Relaxed structures from a DFT study of Bi on C's site at the coherent twin boundary on (111) in C (Fd-3m)

They can include metastable forms and reference structures, such as a clean host or a free molecule. Learned potentials proposed many of the starting structures, and made any amorphous part.

A guest at one site (BiC431, net moment 1 μB), relaxed in r2SCAN:
432
Lattice="7.5515 -4.3599 0 0 8.7197 0 0 0 37.0507" pbc="T T T"
C 3.765 -2.174 1.463
C 6.289 -2.179 1.473
C 0 0 1.486
C 2.521 0.003 1.473
C 5.035 0 1.477
C 1.263 2.181 1.473
C 3.787 2.186 1.463
C 6.295 2.175 1.473
C 0 4.347 1.463
C 2.517 4.36 1.477
C 5.032 4.363 1.473
C 1.257 6.535 1.473
C 5.013 -2.894 1.966
C 1.26 -0.728 1.995
C 3.773 -0.723 1.988
C 6.291 -0.732 1.988
C 0 1.454 1.995
C 2.539 1.466 1.966
C 5.04 1.454 1.988
C 1.261 3.628 1.988
C 3.779 3.637 1.988
C 6.292 3.632 1.995
C 0 5.788 1.966
C 2.512 5.814 1.988
C 4.994 -2.883 3.486
C 1.269 -0.733 3.538
C 3.775 -0.718 3.533
C 6.286 -0.733 3.533
C 5.043 1.449 3.533
C 0 1.465 3.538
C 2.558 1.476 3.486
C 1.266 3.627 3.533
C 3.777 3.642 3.533
C 6.283 3.627 3.538
C 0 5.766 3.486
C 2.509 5.809 3.533
C 6.219 -3.591 4.001
C 5.017 -1.441 4.045
C 3.796 0.735 4.045
C 6.291 0.705 4.045
C 1.333 0.769 4.001
C 2.535 2.919 4.045
C 1.262 5.065 4.045
C 3.756 5.095 4.045
C 0 7.181 4.001
C 2.519 -1.455 4.055
C 0 2.909 4.055
C 5.033 2.905 4.055
C 5.946 -3.433 5.473
C 1.606 0.927 5.473
C 0 6.865 5.473
C 2.514 -1.452 5.606
C 4.992 -1.407 5.614
C 3.838 0.74 5.614
C 6.274 0.666 5.614
C 0 2.902 5.606
C 5.038 2.908 5.606
C 2.56 2.953 5.614
C 1.278 5.026 5.614
C 3.714 5.1 5.614
C 3.753 -2.167 6.134
C 6.219 -2.117 6.114
Bi 0 0 6.108
C 2.61 0.032 6.114
C 5.035 0 6.131
C 6.275 2.083 6.114
C 1.333 2.243 6.114
C 3.799 2.193 6.134
C 0 4.333 6.134
C 2.517 4.36 6.131
C 4.942 4.392 6.114
C 1.277 6.443 6.114
C 3.764 -2.173 7.69
C 6.278 -2.178 7.699
C 2.527 0.012 7.699
C 5.035 0 7.689
C 1.274 2.181 7.699
C 3.788 2.186 7.69
C 6.299 2.166 7.699
C 0 4.346 7.69
C 2.517 4.36 7.689
C 5.026 4.372 7.699
C 1.253 6.526 7.699
C 0 0 8.064
C 5.025 -2.901 8.218
C 3.776 -0.723 8.214
C 6.29 -0.729 8.214
C 2.527 1.459 8.218
C 5.038 1.451 8.214
C 1.263 3.631 8.214
C 3.776 3.637 8.214
C 0 5.801 8.218
C 2.514 5.811 8.214
C 1.28 -0.739 8.304
C 0 1.477 8.304
C 6.272 3.621 8.304
C 5.034 -2.907 9.794
C 1.289 -0.744 9.847
C 3.78 -0.727 9.79
C 6.291 -0.723 9.79
C 5.032 1.45 9.79
C 0 1.487 9.847
C 2.518 1.453 9.794
C 1.261 3.637 9.79
C 3.772 3.633 9.79
C 6.263 3.616 9.847
C 0 5.813 9.794
C 2.52 5.809 9.79
C 3.777 -2.181 10.307
C 6.288 -2.169 10.327
C 0 0 10.346
C 2.53 -0.001 10.327
C 5.035 0 10.306
C 1.264 2.191 10.327
C 3.775 2.179 10.307
C 6.286 2.169 10.327
C 0 4.361 10.307
C 2.517 4.36 10.306
C 5.022 4.359 10.327
C 1.266 6.529 10.327
C 3.775 -2.18 11.851
C 6.287 -2.175 11.86
C 0 0 11.87
C 2.525 0.002 11.86
C 5.035 0 11.851
C 1.265 2.185 11.86
C 3.777 2.18 11.851
C 6.292 2.172 11.86
C 0 4.359 11.851
C 2.517 4.36 11.851
C 5.027 4.362 11.86
C 1.26 6.532 11.86
C 6.29 -3.632 12.372
C 2.519 -1.455 12.368
C 5.032 -1.452 12.368
C 1.262 0.728 12.372
C 3.779 0.728 12.368
C 6.293 0.723 12.368
C 0 2.908 12.368
C 2.52 2.908 12.368
C 5.033 2.905 12.368
C 1.259 5.083 12.368
C 3.773 5.088 12.368
C 0 7.262 12.372
C 6.291 -3.632 13.907
C 2.518 -1.454 13.906
C 5.033 -1.452 13.906
C 1.261 0.727 13.907
C 3.778 0.727 13.906
C 6.293 0.724 13.906
C 0 2.907 13.906
C 2.519 2.907 13.906
C 5.034 2.906 13.906
C 1.259 5.084 13.906
C 3.774 5.087 13.906
C 0 7.264 13.907
C 5.033 -2.906 14.418
C 1.259 -0.727 14.418
C 3.776 -0.726 14.418
C 6.293 -0.727 14.418
C 0 1.454 14.418
C 2.519 1.454 14.418
C 5.035 1.453 14.418
C 1.259 3.632 14.418
C 3.776 3.634 14.418
C 6.293 3.633 14.418
C 0 5.811 14.418
C 2.517 5.813 14.418
C 5.034 -2.906 15.955
C 1.259 -0.727 15.955
C 3.776 -0.727 15.955
C 6.293 -0.727 15.955
C 0 1.453 15.955
C 2.518 1.453 15.955
C 5.035 1.453 15.955
C 1.259 3.633 15.955
C 3.776 3.633 15.955
C 6.293 3.633 15.955
C 0 5.812 15.955
C 2.517 5.813 15.955
C 3.776 -2.18 16.467
C 6.293 -2.18 16.467
C 0 0 16.467
C 2.518 0 16.467
C 5.035 0 16.467
C 1.259 2.18 16.467
C 3.776 2.18 16.467
C 6.293 2.179 16.467
C 0 4.359 16.467
C 2.517 4.36 16.467
C 5.035 4.36 16.467
C 1.259 6.539 16.467
C 3.776 -2.18 18.004
C 6.293 -2.18 18.004
C 0 0 18.004
C 2.517 0 18.004
C 5.035 0 18.004
C 1.259 2.18 18.004
C 3.776 2.18 18.004
C 6.293 2.18 18.004
C 0 4.359 18.004
C 2.517 4.36 18.004
C 5.035 4.36 18.004
C 1.259 6.539 18.004
C 6.293 -3.634 18.516
C 2.517 -1.454 18.516
C 5.035 -1.454 18.516
C 1.259 0.726 18.516
C 3.776 0.726 18.516
C 6.293 0.726 18.516
C 0 2.906 18.516
C 2.518 2.906 18.516
C 5.035 2.906 18.516
C 1.259 5.086 18.516
C 3.776 5.086 18.516
C 0 7.266 18.516
C 6.293 -3.634 20.053
C 2.517 -1.454 20.053
C 5.035 -1.454 20.053
C 1.259 0.726 20.053
C 3.776 0.726 20.053
C 6.293 0.726 20.053
C 0 2.906 20.053
C 2.517 2.906 20.053
C 5.035 2.906 20.053
C 1.259 5.086 20.053
C 3.776 5.086 20.053
C 0 7.266 20.053
C 5.035 -2.907 20.565
C 1.259 -0.727 20.565
C 3.776 -0.727 20.565
C 6.293 -0.727 20.565
C 0 1.453 20.565
C 2.517 1.453 20.565
C 5.035 1.453 20.565
C 1.259 3.633 20.565
C 3.776 3.633 20.565
C 6.293 3.633 20.565
C 0 5.813 20.565
C 2.517 5.813 20.565
C 5.035 -2.907 22.102
C 1.259 -0.727 22.102
C 3.776 -0.727 22.102
C 6.293 -0.727 22.102
C 0 1.453 22.102
C 2.517 1.453 22.102
C 5.035 1.453 22.102
C 1.259 3.633 22.102
C 3.776 3.633 22.102
C 6.293 3.633 22.102
C 0 5.813 22.102
C 2.517 5.813 22.102
C 3.776 -2.18 22.614
C 6.293 -2.18 22.614
C 0 0 22.614
C 2.517 0 22.614
C 5.035 0 22.614
C 1.259 2.18 22.614
C 3.776 2.18 22.614
C 6.293 2.18 22.614
C 0 4.36 22.614
C 2.517 4.36 22.614
C 5.035 4.36 22.614
C 1.259 6.539 22.614
C 3.776 -2.18 24.151
C 6.293 -2.18 24.151
C 0 0 24.151
C 2.517 0 24.151
C 5.035 0 24.151
C 1.259 2.18 24.151
C 3.776 2.18 24.151
C 6.293 2.18 24.151
C 0 4.36 24.151
C 2.517 4.36 24.151
C 5.035 4.36 24.151
C 1.259 6.539 24.151
C 6.293 -3.634 24.663
C 2.517 -1.454 24.663
C 5.035 -1.454 24.663
C 1.259 0.726 24.663
C 3.776 0.726 24.663
C 6.293 0.726 24.663
C 0 2.906 24.663
C 2.517 2.906 24.663
C 5.035 2.906 24.663
C 1.259 5.086 24.663
C 3.776 5.086 24.663
C 0 7.266 24.663
C 6.293 -3.634 26.199
C 2.517 -1.454 26.199
C 5.035 -1.454 26.199
C 1.259 0.726 26.199
C 3.776 0.726 26.199
C 6.293 0.726 26.199
C 0 2.906 26.199
C 2.517 2.906 26.199
C 5.035 2.906 26.199
C 1.259 5.086 26.199
C 3.776 5.086 26.199
C 0 7.266 26.199
C 5.035 -2.907 26.714
C 1.259 -0.727 26.714
C 3.776 -0.727 26.714
C 6.293 -0.727 26.714
C 0 1.453 26.714
C 2.517 1.453 26.714
C 5.035 1.453 26.714
C 1.259 3.633 26.714
C 3.776 3.633 26.714
C 6.293 3.633 26.714
C 0 5.813 26.714
C 2.517 5.813 26.714
C 5.035 -2.907 28.275
C 1.259 -0.727 28.276
C 3.776 -0.727 28.276
C 6.293 -0.727 28.276
C 0 1.453 28.276
C 2.517 1.453 28.275
C 5.035 1.453 28.276
C 1.259 3.633 28.276
C 3.776 3.633 28.276
C 6.293 3.633 28.276
C 0 5.813 28.275
C 2.517 5.813 28.276
C 6.293 -3.634 28.791
C 2.517 -1.454 28.791
C 5.035 -1.454 28.791
C 1.259 0.726 28.791
C 3.776 0.726 28.791
C 6.293 0.726 28.791
C 0 2.906 28.791
C 2.517 2.906 28.791
C 5.035 2.906 28.791
C 1.259 5.086 28.791
C 3.776 5.086 28.791
C 0 7.266 28.791
C 6.293 -3.634 30.327
C 2.517 -1.454 30.327
C 5.035 -1.454 30.327
C 1.259 0.726 30.327
C 3.776 0.726 30.327
C 6.293 0.726 30.327
C 0 2.906 30.327
C 2.517 2.906 30.327
C 5.035 2.906 30.327
C 1.259 5.086 30.327
C 3.776 5.086 30.327
C 0 7.266 30.327
C 3.776 -2.18 30.839
C 6.293 -2.18 30.839
C 0 0 30.839
C 2.517 0 30.839
C 5.035 0 30.839
C 1.259 2.18 30.839
C 3.776 2.18 30.839
C 6.293 2.18 30.839
C 0 4.36 30.839
C 2.517 4.36 30.839
C 5.035 4.36 30.839
C 1.259 6.539 30.839
C 3.776 -2.18 32.376
C 6.293 -2.18 32.376
C 0 0 32.375
C 2.517 0 32.376
C 5.035 0 32.376
C 1.259 2.179 32.376
C 3.776 2.18 32.376
C 6.293 2.18 32.376
C 0 4.36 32.376
C 2.517 4.36 32.376
C 5.035 4.36 32.376
C 1.259 6.54 32.376
C 5.035 -2.907 32.888
C 1.258 -0.727 32.888
C 3.776 -0.727 32.888
C 6.293 -0.727 32.888
C 0 1.452 32.888
C 2.517 1.453 32.888
C 5.035 1.453 32.888
C 1.259 3.633 32.888
C 3.776 3.633 32.888
C 6.294 3.633 32.888
C 0 5.813 32.888
C 2.517 5.813 32.888
C 5.035 -2.907 34.426
C 1.258 -0.727 34.424
C 3.776 -0.727 34.425
C 6.293 -0.727 34.425
C 0 1.452 34.424
C 2.517 1.453 34.426
C 5.035 1.453 34.425
C 1.259 3.633 34.425
C 3.776 3.633 34.425
C 6.294 3.633 34.424
C 0 5.813 34.426
C 2.517 5.813 34.425
C 6.294 -3.634 34.938
C 2.516 -1.453 34.935
C 5.034 -1.453 34.937
C 1.258 0.726 34.938
C 3.776 0.726 34.937
C 6.293 0.726 34.937
C 0 2.905 34.935
C 2.518 2.907 34.937
C 5.036 2.907 34.935
C 1.259 5.086 34.937
C 3.776 5.086 34.937
C 0 7.267 34.938
C 6.294 -3.634 36.477
C 2.515 -1.452 36.47
C 5.033 -1.453 36.474
C 1.259 0.726 36.477
C 3.777 0.727 36.474
C 6.293 0.725 36.474
C 0 2.903 36.47
C 2.519 2.907 36.474
C 5.037 2.908 36.47
C 1.259 5.085 36.474
C 3.775 5.087 36.474
C 0 7.266 36.477
C 3.77 -2.177 36.982
C 6.293 -2.18 36.986
C 0 0 36.992
C 2.517 0 36.986
C 5.035 0 36.988
C 1.259 2.179 36.986
C 3.782 2.183 36.982
C 6.293 2.18 36.986
C 0 4.352 36.982
C 2.517 4.36 36.988
C 5.035 4.36 36.986
C 1.259 6.54 36.986

A guest at one site (BiC431, net moment 1 μB), relaxed in r2SCAN:
432
Lattice="7.5515 -4.3599 0 0 8.7197 0 0 0 37.0507" pbc="T T T"
C 6.273 -2.169 1.444
C 2.528 -0.007 1.449
C 1.259 2.191 1.449
C 3.796 2.191 1.444
C 7.541 4.353 1.449
C 1.259 6.516 1.444
C 5.036 0.001 1.479
C 7.55 -0.001 1.479
C 6.294 2.178 1.479
C 2.519 4.359 1.479
C 5.034 4.361 1.479
C 3.775 6.538 1.479
C 7.516 -2.886 1.927
C 2.553 1.473 1.927
C 1.259 7.951 1.927
C 5.032 -2.905 1.991
C 3.78 -0.729 1.99
C 6.29 -0.726 1.991
C 5.037 1.454 1.991
C 1.259 3.637 1.99
C 3.779 3.634 1.991
C 6.289 3.631 1.99
C 0 5.809 1.991
C 2.517 5.809 1.991
C 7.526 -2.892 3.435
C 2.543 1.467 3.434
C 1.259 7.963 3.434
C 3.784 -0.732 3.546
C 6.295 -0.727 3.548
C 5.033 1.451 3.548
C 7.551 1.455 3.548
C 1.259 3.642 3.546
C 3.774 3.633 3.548
C 6.285 3.628 3.546
C 2.518 5.815 3.548
C 5.036 5.811 3.548
C 1.259 0.726 3.586
C 2.529 -1.453 4.06
C 5.045 -1.46 4.071
C 3.781 0.716 4.06
C 6.293 0.726 4.069
C 0.007 2.916 4.06
C 2.511 2.916 4.06
C 5.024 2.9 4.071
C 7.54 2.907 4.06
C 1.259 5.098 4.071
C 3.776 5.086 4.069
C 6.288 5.076 4.06
C 5.053 -1.465 5.63
Bi 1.259 0.726 5.569
C 6.293 0.726 5.633
C 5.016 2.895 5.63
C 1.259 5.108 5.63
C 3.776 5.086 5.633
C 7.535 -1.366 5.652
C 3.86 0.697 5.652
C 7.484 2.848 5.652
C 2.534 2.994 5.652
C 6.209 5.056 5.652
C 2.585 7.207 5.652
C 6.294 -2.181 6.161
C 5.092 -0.012 6.151
C 7.533 0.055 6.151
C 6.255 2.136 6.151
C 3.775 2.179 6.161
C 4.977 4.348 6.151
C 2.536 4.415 6.151
C 1.259 6.541 6.161
C 3.815 6.496 6.151
C 2.835 -0.184 6.299
C 1.259 2.547 6.299
C 7.234 4.176 6.299
C 6.291 -2.179 7.712
C 5.053 -0.008 7.719
C 7.549 0.019 7.719
C 3.779 2.181 7.712
C 6.278 2.167 7.719
C 2.521 4.379 7.719
C 5.016 4.352 7.719
C 1.259 6.536 7.712
C 3.791 6.527 7.719
C 2.584 -0.039 7.763
C 1.259 2.256 7.763
C 7.486 4.321 7.763
C 7.541 -2.901 8.233
C 6.301 -0.722 8.235
C 5.034 1.443 8.235
C 2.528 1.459 8.233
C 7.544 1.458 8.235
C 3.768 3.637 8.235
C 2.526 5.818 8.235
C 5.035 5.803 8.235
C 1.259 7.98 8.233
C 3.812 -0.748 8.283
C 6.257 3.612 8.283
C 1.259 3.675 8.283
C 7.549 -2.906 9.8
C 3.797 -0.739 9.824
C 6.299 -0.726 9.804
C 5.032 1.447 9.804
C 2.52 1.454 9.8
C 7.548 1.458 9.804
C 3.77 3.633 9.804
C 6.272 3.621 9.824
C 1.259 3.657 9.824
C 2.521 5.817 9.804
C 5.037 5.807 9.804
C 1.259 7.99 9.8
C 6.294 -2.181 10.318
C 2.522 -0.003 10.317
C 5.042 -0.003 10.329
C 7.55 0.007 10.329
C 1.259 2.184 10.317
C 3.775 2.179 10.318
C 6.287 2.174 10.329
C 2.519 4.367 10.329
C 5.027 4.357 10.329
C 7.548 4.357 10.317
C 1.259 6.541 10.318
C 3.782 6.534 10.329
C 6.294 -2.181 11.856
C 0 -0.001 11.854
C 2.518 -0.001 11.854
C 5.038 0 11.862
C 7.55 0.003 11.862
C 1.259 2.18 11.854
C 3.775 2.179 11.856
C 6.291 2.176 11.862
C 2.52 4.363 11.862
C 5.031 4.36 11.862
C 1.259 6.54 11.856
C 3.778 6.536 11.862
C 6.293 -3.634 12.368
C 2.518 -1.454 12.368
C 5.036 -1.455 12.371
C 1.259 0.726 12.367
C 3.776 0.726 12.368
C 6.293 0.726 12.377
C 0 2.907 12.368
C 2.517 2.907 12.368
C 5.033 2.905 12.371
C 1.259 5.088 12.371
C 3.776 5.086 12.377
C 0 7.266 12.368
C 6.293 -3.634 13.906
C 2.517 -1.454 13.906
C 5.035 -1.454 13.907
C 1.259 0.726 13.904
C 3.776 0.726 13.906
C 6.293 0.726 13.91
C 0 2.906 13.906
C 2.517 2.906 13.906
C 5.034 2.906 13.907
C 1.259 5.087 13.907
C 3.776 5.086 13.91
C 0 7.266 13.906
C 5.035 -2.907 14.419
C 1.259 -0.727 14.417
C 3.776 -0.727 14.418
C 6.293 -0.727 14.419
C 0 1.453 14.417
C 2.517 1.453 14.417
C 5.034 1.453 14.419
C 1.259 3.633 14.418
C 3.776 3.632 14.419
C 6.293 3.633 14.418
C 0 5.813 14.419
C 2.517 5.813 14.419
C 5.035 -2.907 15.955
C 1.259 -0.727 15.954
C 3.776 -0.727 15.954
C 6.293 -0.727 15.955
C 0 1.453 15.954
C 2.517 1.453 15.954
C 5.034 1.453 15.955
C 1.259 3.633 15.954
C 3.776 3.632 15.955
C 6.293 3.633 15.954
C 0 5.813 15.955
C 2.517 5.813 15.955
C 3.776 -2.18 16.466
C 6.293 -2.181 16.467
C 0 0 16.466
C 2.517 0 16.466
C 5.035 -0.001 16.466
C 1.259 2.179 16.466
C 3.776 2.179 16.467
C 6.293 2.18 16.466
C 0 4.359 16.466
C 2.517 4.359 16.466
C 5.035 4.359 16.466
C 1.259 6.54 16.467
C 3.776 -2.18 18.003
C 6.293 -2.181 18.003
C 0 0 18.003
C 2.517 0 18.003
C 5.035 -0.001 18.003
C 1.259 2.179 18.003
C 3.776 2.179 18.003
C 6.293 2.179 18.003
C 0 4.359 18.003
C 2.517 4.359 18.003
C 5.035 4.359 18.003
C 1.259 6.539 18.003
C 6.293 -3.634 18.514
C 2.517 -1.454 18.514
C 5.035 -1.454 18.515
C 1.259 0.726 18.514
C 3.776 0.726 18.514
C 6.293 0.726 18.514
C 0 2.906 18.514
C 2.517 2.906 18.514
C 5.034 2.906 18.515
C 1.259 5.086 18.515
C 3.776 5.086 18.514
C 0 7.266 18.514
C 6.293 -3.634 20.051
C 2.517 -1.454 20.051
C 5.035 -1.454 20.051
C 1.259 0.726 20.051
C 3.776 0.726 20.051
C 6.293 0.726 20.051
C 0 2.906 20.051
C 2.517 2.906 20.051
C 5.035 2.906 20.051
C 1.259 5.086 20.051
C 3.776 5.086 20.051
C 0 7.266 20.051
C 5.035 -2.907 20.563
C 1.259 -0.727 20.563
C 3.776 -0.727 20.563
C 6.293 -0.727 20.563
C 0 1.453 20.563
C 2.517 1.453 20.563
C 5.035 1.453 20.563
C 1.259 3.633 20.563
C 3.776 3.633 20.563
C 6.293 3.633 20.563
C 0 5.813 20.563
C 2.517 5.813 20.563
C 5.035 -2.907 22.099
C 1.259 -0.727 22.099
C 3.776 -0.727 22.099
C 6.293 -0.727 22.099
C 0 1.453 22.099
C 2.517 1.453 22.099
C 5.035 1.453 22.099
C 1.259 3.633 22.099
C 3.776 3.633 22.099
C 6.293 3.633 22.099
C 0 5.813 22.099
C 2.517 5.813 22.099
C 3.776 -2.18 22.611
C 6.293 -2.18 22.611
C 0 -0.001 22.611
C 2.517 -0.001 22.611
C 5.035 -0.001 22.611
C 1.259 2.179 22.611
C 3.776 2.179 22.611
C 6.293 2.179 22.611
C 0 4.359 22.611
C 2.517 4.359 22.611
C 5.035 4.359 22.611
C 1.259 6.539 22.611
C 3.776 -2.18 24.147
C 6.293 -2.18 24.147
C 0 -0.001 24.147
C 2.517 -0.001 24.147
C 5.035 -0.001 24.147
C 1.259 2.179 24.147
C 3.776 2.179 24.147
C 6.293 2.179 24.147
C 0 4.359 24.147
C 2.517 4.359 24.147
C 5.035 4.359 24.147
C 1.259 6.539 24.147
C 6.293 -3.634 24.659
C 2.517 -1.454 24.659
C 5.035 -1.454 24.659
C 1.259 0.726 24.659
C 3.776 0.726 24.659
C 6.293 0.726 24.659
C 0 2.906 24.659
C 2.517 2.906 24.659
C 5.035 2.906 24.659
C 1.259 5.086 24.659
C 3.776 5.086 24.659
C 0 7.266 24.659
C 6.293 -3.634 26.194
C 2.517 -1.454 26.194
C 5.035 -1.454 26.194
C 1.259 0.726 26.194
C 3.776 0.726 26.194
C 6.293 0.726 26.194
C 0 2.906 26.194
C 2.517 2.906 26.194
C 5.035 2.906 26.194
C 1.259 5.086 26.194
C 3.776 5.086 26.194
C 0 7.266 26.194
C 5.035 -2.907 26.709
C 1.259 -0.727 26.709
C 3.776 -0.727 26.709
C 6.293 -0.727 26.709
C 0 1.453 26.709
C 2.517 1.453 26.709
C 5.035 1.453 26.709
C 1.259 3.633 26.709
C 3.776 3.633 26.709
C 6.293 3.633 26.709
C 0 5.813 26.709
C 2.517 5.813 26.709
C 5.035 -2.907 28.27
C 1.259 -0.727 28.27
C 3.776 -0.727 28.27
C 6.293 -0.727 28.27
C 0 1.453 28.27
C 2.517 1.453 28.27
C 5.035 1.453 28.27
C 1.259 3.633 28.27
C 3.776 3.633 28.27
C 6.293 3.633 28.27
C 0 5.813 28.27
C 2.517 5.813 28.27
C 6.293 -3.634 28.785
C 2.517 -1.454 28.785
C 5.035 -1.454 28.785
C 1.259 0.726 28.785
C 3.776 0.726 28.785
C 6.293 0.726 28.785
C 0 2.906 28.785
C 2.517 2.906 28.785
C 5.035 2.906 28.785
C 1.259 5.086 28.785
C 3.776 5.086 28.785
C 0 7.266 28.785
C 6.293 -3.634 30.32
C 2.517 -1.454 30.32
C 5.034 -1.454 30.32
C 1.259 0.726 30.32
C 3.776 0.726 30.32
C 6.293 0.726 30.32
C 0 2.906 30.32
C 2.517 2.906 30.32
C 5.035 2.906 30.32
C 1.259 5.086 30.32
C 3.776 5.086 30.32
C 0 7.266 30.32
C 3.776 -2.181 30.832
C 6.293 -2.18 30.832
C 0 0 30.832
C 2.517 0 30.832
C 5.034 0 30.832
C 1.259 2.179 30.832
C 3.776 2.179 30.832
C 6.293 2.179 30.832
C 0 4.359 30.832
C 2.517 4.359 30.832
C 5.035 4.359 30.832
C 1.259 6.539 30.832
C 3.776 -2.18 32.368
C 6.293 -2.18 32.369
C 0 0 32.368
C 2.517 0 32.368
C 5.034 0 32.368
C 1.259 2.179 32.368
C 3.776 2.18 32.369
C 6.293 2.179 32.368
C 0 4.359 32.368
C 2.518 4.359 32.368
C 5.035 4.36 32.368
C 1.259 6.539 32.369
C 5.034 -2.907 32.88
C 1.259 -0.727 32.881
C 3.775 -0.727 32.879
C 6.292 -0.727 32.88
C 0 1.453 32.881
C 2.518 1.453 32.881
C 5.035 1.453 32.88
C 1.259 3.632 32.879
C 3.777 3.633 32.88
C 6.294 3.633 32.879
C 0 5.812 32.88
C 2.517 5.812 32.88
C 5.033 -2.906 34.417
C 3.775 -0.727 34.415
C 6.292 -0.726 34.417
C -0.001 1.453 34.418
C 2.518 1.453 34.418
C 5.036 1.454 34.417
C 1.259 3.632 34.415
C 3.777 3.634 34.417
C 6.294 3.633 34.415
C 0 5.811 34.417
C 2.517 5.811 34.417
C 1.259 7.992 34.418
C 5.031 -1.452 34.927
C 7.55 -1.452 34.928
C 1.259 0.726 34.93
C 3.778 0.727 34.928
C 6.293 0.726 34.931
C 2.519 2.908 34.928
C 5.038 2.908 34.927
C 1.259 5.082 34.927
C 3.776 5.086 34.931
C 6.291 5.087 34.928
C 0 7.264 34.928
C 2.518 7.264 34.928
C 5.029 -1.451 36.462
C 7.548 -1.451 36.463
C 1.259 0.726 36.466
C 3.781 0.728 36.463
C 6.293 0.726 36.471
C 2.521 2.909 36.463
C 5.04 2.909 36.462
C 1.259 5.08 36.462
C 3.776 5.086 36.471
C 6.289 5.088 36.463
C -0.001 7.261 36.463
C 2.518 7.261 36.463
C 6.28 -2.173 36.967
C 2.524 -0.004 36.971
C 5.035 0.001 36.984
C 7.551 -0.001 36.984
C 1.259 2.187 36.971
C 3.789 2.187 36.967
C 6.294 2.179 36.984
C 2.518 4.359 36.984
C 5.034 4.36 36.984
C 7.545 4.356 36.971
C 1.259 6.525 36.967
C 3.775 6.539 36.984
